Relaxed crystal structures

RbCuTeO3 (P21/m), relaxed in r2SCAN:
{"group": "P2_1/m", "cell": {"a": 4.244, "b": 6.436, "c": 8.603, "beta": 96.42}, "sites": [["Rb", "2e", 0.7945, 0.75, 0.3836], ["Cu", "2a", 0, 0, 0], ["Te", "2e", 0.519, 0.25, 0.1904], ["O", "2e", 0.6622, 0.25, 0.3986], ["O", "4f", 0.2294, 0.0216, 0.1912]]}

RbCuTeS3 (P21/m), relaxed in r2SCAN:
{"group": "P2_1/m", "cell": {"a": 4.794, "b": 7.319, "c": 10.181, "beta": 94.14}, "sites": [["Rb", "2e", 0.7651, 0.75, 0.3722], ["Cu", "2a", 0, 0, 0], ["Te", "2e", 0.5448, 0.25, 0.1826], ["S", "2e", 0.7027, 0.25, 0.4011], ["S", "4f", 0.2467, -0.0169, 0.181]]}

CsCuTeO3 (P21/m), relaxed in r2SCAN:
{"group": "P2_1/m", "cell": {"a": 4.434, "b": 6.68, "c": 8.63, "beta": 96.19}, "sites": [["Cs", "2e", 0.7963, 0.75, 0.3826], ["Cu", "2a", 0, 0, 0], ["Te", "2e", 0.5144, 0.25, 0.1771], ["O", "2e", 0.6606, 0.25, 0.3832], ["O", "4f", 0.239, 0.0302, 0.1829]]}

CsCuSeO3 (P21/m), relaxed in r2SCAN:
{"group": "P2_1/m", "cell": {"a": 4.506, "b": 6.399, "c": 8.353, "beta": 97.51}, "sites": [["Cs", "2e", 0.7942, 0.75, 0.3804], ["Cu", "2a", 0, 0, 0], ["Se", "2e", 0.4874, 0.25, 0.185], ["O", "2e", 0.6517, 0.25, 0.3743], ["O", "4f", 0.2466, 0.0365, 0.1886]]}

RbCuS4 (C2/c), relaxed in r2SCAN:
{"group": "C2/c", "cell": {"a": 7.215, "b": 17.052, "c": 5.358, "beta": 113.08}, "sites": [["Rb", "4e", 0, 0.3718, 0.75], ["Cu", "4e", 0, -0.0033, 0.25], ["S", "8f", 0.195, 0.0814, 0.5947], ["S", "8f", 0.0271, 0.1845, 0.4518]]}

CsCuS4 (C2/c), relaxed in r2SCAN:
{"group": "C2/c", "cell": {"a": 7.417, "b": 17.898, "c": 5.38, "beta": 112.22}, "sites": [["Cs", "4e", 0, 0.3662, 0.75], ["Cu", "4e", 0, -0.0036, 0.25], ["S", "8f", 0.1894, 0.0765, 0.5881], ["S", "8f", 0.0336, 0.176, 0.4539]]}

CsCuTeO3 (C2/m), relaxed in r2SCAN:
{"group": "C2/m", "cell": {"a": 18.898, "b": 6.522, "c": 4.266, "beta": 99.45}, "sites": [["Cs", "4i", 0.1881, 0.5, 0.8041], ["Cu", "4g", 0, 0.246, 0], ["Te", "4i", 0.0997, 0, 0.4823], ["O", "4i", 0.1968, 0, 0.614], ["O", "8j", 0.0934, 0.2283, 0.1959]]}
